Relaxed structures: Pnma Sr3SiO(100) on Pm-3m BaZrO3(110)

1 cell of Sr3SiO(100) on 3 of BaZrO3(110), with [001] along [1-11]; the film is strained by +2.2% and +2.0% in the plane and −1.0% along its normal. The learned potential PET-MAD placed the film on the substrate, for up to three pairs of terminations. DFT then relaxed up to 6 Å on each side of the interface, with the rest of the substrate held and the rest of the film rigid, and the same atoms of each slab alone.

The interface (21 Ba, 77 O, 14 Si, 42 Sr and 21 Zr atoms), relaxed in r2SCAN+rVV10:
175
Lattice="4.1947 5.9322 0 -8.3894 5.9322 0 0 0 60.48" pbc="T T F"
O -6.289 4.788 7.545
O -2.095 4.788 7.545
O 2.1 4.788 7.545
Ba 0.002 0.053 8.54
O 0.003 2.798 8.487
Ba -4.193 5.985 8.54
Ba 0.002 5.985 8.54
O -4.192 8.73 8.487
O 0.003 8.73 8.487
Zr -2.096 3.191 8.612
Zr 2.099 3.191 8.612
Zr -2.096 9.123 8.612
O -6.291 7.266 9.934
O -2.097 7.266 9.934
O 2.098 7.266 9.934
O -2.099 4.259 10.259
O 2.096 4.259 10.259
O -2.099 10.191 10.259
O -4.194 5.914 11.542
O 0.001 5.914 11.542
Zr -6.292 5.969 11.543
Zr -2.097 5.969 11.543
Zr 2.097 5.969 11.543
O -4.194 11.846 11.542
Ba -4.194 2.973 11.589
Ba 0.001 2.973 11.589
Ba -4.194 8.905 11.589
O -2.097 1.483 13.041
O -6.292 4.449 13.041
O -2.097 4.449 13.041
O 2.097 4.449 13.041
O -6.292 7.415 13.041
O -2.097 7.415 13.041
Ba 0 0 14.524
O -4.195 2.966 14.524
Zr -2.097 2.966 14.524
O 0 2.966 14.524
Zr 2.097 2.966 14.524
Ba -4.195 5.932 14.524
Ba 0 5.932 14.524
O -4.195 8.898 14.524
Zr -2.097 8.898 14.524
O -2.097 1.483 16.008
O -6.292 4.449 16.008
O -2.097 4.449 16.008
O 2.097 4.449 16.008
O -6.292 7.415 16.008
O -2.097 7.415 16.008
O 0 0 17.491
Ba -4.195 2.966 17.491
Ba 0 2.966 17.491
Zr -6.292 5.932 17.491
O -4.195 5.932 17.491
Zr -2.097 5.932 17.491
O 0 5.932 17.491
Zr 2.097 5.932 17.491
Ba -4.195 8.898 17.491
O -2.097 1.483 18.974
O -6.292 4.449 18.974
O -2.097 4.449 18.974
O 2.097 4.449 18.974
O -6.292 7.415 18.974
O -2.097 7.415 18.974
Ba 0 0 20.457
O -4.195 2.966 20.457
Zr -2.097 2.966 20.457
O 0 2.966 20.457
Zr 2.097 2.966 20.457
Ba -4.195 5.932 20.457
Ba 0 5.932 20.457
O -4.195 8.898 20.457
Zr -2.097 8.898 20.457
O -2.097 1.483 21.94
O -6.292 4.449 21.94
O -2.097 4.449 21.94
O 2.097 4.449 21.94
O -6.292 7.415 21.94
O -2.097 7.415 21.94
O -4.205 11.839 23.342
Ba -4.202 2.977 23.361
Ba 0 2.951 23.376
Zr -6.331 5.945 23.436
O 0.015 5.947 23.4
Zr -2.064 5.967 23.405
Ba -4.214 8.919 23.389
O -4.191 5.933 23.464
Zr 2.113 5.957 23.451
O -2.034 4.275 24.685
O -2.134 10.161 24.672
O 1.995 4.318 24.864
O -6.317 7.234 25.061
O -2.05 7.244 25.063
O 2.13 7.264 25.051
Ba -4.106 5.979 26.199
O 0 8.858 26.21
Zr -2.139 3.141 26.282
Zr -2.088 9.109 26.331
Zr 2.05 3.026 26.378
Ba 0.057 6.004 26.44
O -4.187 8.761 26.41
O -0.057 2.719 26.571
Ba 4.095 5.908 26.928
O -6.183 4.806 27.405
O -1.938 4.707 27.474
O 2.009 4.321 27.842
Sr -0.632 3.337 29.197
Sr -5.285 5.825 29.437
Sr -5.685 9.677 30.199
Si 0.389 0.623 30.653
O 0.315 4.858 30.725
Sr -1.844 6.321 30.733
O -3.976 7.735 30.651
Si -3.704 3.506 30.774
Sr 1.483 6.693 31.907
Sr -2.574 9.428 32.031
Sr -0.306 3.508 32.626
Sr -5.015 6.814 32.636
Si -1.81 6.384 34.04
Sr 0.097 0.145 34.105
O -1.739 1.914 34.107
Sr -3.678 3.67 34.06
O -6.008 4.905 34.085
Si -5.927 9.396 34.255
Sr 1.019 6.411 35.66
Sr -2.679 9.028 35.661
Sr -0.585 3.097 36.014
Sr -5.274 6.409 36.016
Si -3.871 3.408 37.495
O 0.329 4.906 37.596
Sr -2.007 6.053 37.635
O -3.869 7.872 37.595
Sr -5.726 9.69 37.557
Si 0.333 0.471 37.694
Sr 1.24 6.712 39.175
Sr -2.461 9.33 39.177
Sr -0.361 3.399 39.532
Sr -5.053 6.715 39.534
Si -1.765 6.404 41.01
O -1.771 1.939 41.112
Sr -3.629 3.759 41.149
O -5.963 4.904 41.113
Sr -8.299 6.052 41.075
Si -5.97 9.341 41.212
Sr 1.019 6.411 42.693
Sr -2.679 9.028 42.694
Sr -0.585 3.097 43.048
Sr -5.274 6.409 43.05
Si -3.871 3.408 44.529
O 0.329 4.906 44.629
O -3.869 7.872 44.628
Sr -5.726 9.69 44.59
Si 0.333 0.471 44.727
Sr -2.007 6.053 44.669
Sr 1.24 6.712 46.208
Sr -2.461 9.33 46.21
Sr -0.361 3.399 46.565
Sr -5.053 6.715 46.567
Si -1.79 6.362 47.989
O -1.77 1.954 48.12
Sr -3.626 3.76 48.124
O -5.945 4.907 48.119
Sr -8.26 6.108 48.132
Si -5.992 9.309 48.214
Sr 1 6.328 49.569
Sr -2.748 8.977 49.57
Sr -0.72 3.073 50.26
Sr -5.24 6.268 50.258
Si -3.949 3.308 51.404
Si -8.215 6.165 51.52
Sr -5.875 9.481 51.488
O 0.388 5.084 51.595
O -3.714 7.986 51.595
Sr -1.984 6.085 51.695
Sr 1.56 6.771 52.917
Sr -2.519 9.652 52.917

The strained slab of Pnma Sr3SiO(100) alone (14 O, 14 Si and 42 Sr atoms), relaxed in r2SCAN+rVV10:
70
Lattice="4.1947 5.9322 0 -8.3894 5.9322 0 0 0 38.4" pbc="T T F"
Sr -0.908 3.098 7.377
Sr -5.195 6.129 7.377
Sr 2.609 3.719 8.703
O 0.27 4.779 8.719
O -4.003 7.8 8.72
Si -3.688 3.713 8.815
Sr -1.821 6.354 8.82
Si 0.45 0.666 8.882
Sr 1.405 6.766 10.056
Sr -2.506 9.533 10.057
Sr -0.376 3.566 10.732
Sr -4.929 6.786 10.733
Si -1.732 6.478 12.088
Sr 0.121 0.203 12.182
O -1.759 1.974 12.183
Sr -3.67 3.737 12.185
O -5.97 4.951 12.184
Si 2.463 3.512 12.273
Sr 1.033 6.466 13.747
Sr -2.664 9.084 13.748
Sr -0.57 3.152 14.102
Sr -5.26 6.465 14.104
Si -3.857 3.464 15.583
Sr 2.678 3.813 15.645
O 0.344 4.961 15.683
Sr -1.993 6.108 15.723
O -3.855 7.927 15.683
Si 0.348 0.527 15.781
Sr 1.255 6.768 17.262
Sr -2.447 9.386 17.264
Sr -0.346 3.454 17.619
Sr -5.039 6.77 17.621
Si -1.751 6.459 19.098
Sr 0.104 0.175 19.163
O -1.757 1.995 19.199
Sr -3.614 3.815 19.237
O -5.948 4.959 19.2
Si 2.433 3.465 19.299
Sr 1.033 6.466 20.78
Sr -2.664 9.084 20.781
Sr -0.57 3.152 21.135
Sr -5.26 6.465 21.137
Si -3.857 3.464 22.616
Sr 2.678 3.813 22.678
O 0.344 4.961 22.717
O -3.855 7.927 22.716
Si 0.348 0.527 22.815
Sr -1.993 6.108 22.756
Sr 1.255 6.768 24.296
Sr -2.447 9.386 24.298
Sr -0.346 3.454 24.653
Sr -5.039 6.77 24.655
Si -1.776 6.417 26.077
Sr 0.144 0.231 26.22
O -1.756 2.009 26.208
Sr -3.612 3.815 26.212
O -5.931 4.963 26.207
Si 2.411 3.432 26.301
Sr 1.014 6.383 27.657
Sr -2.733 9.032 27.657
Sr -0.706 3.128 28.347
Sr -5.226 6.324 28.345
Si -3.935 3.363 29.492
Si 0.189 0.288 29.608
Sr 2.528 3.604 29.575
O 0.402 5.14 29.682
O -3.7 8.041 29.683
Sr -1.97 6.14 29.782
Sr 1.574 6.827 31.004
Sr -2.505 9.708 31.005
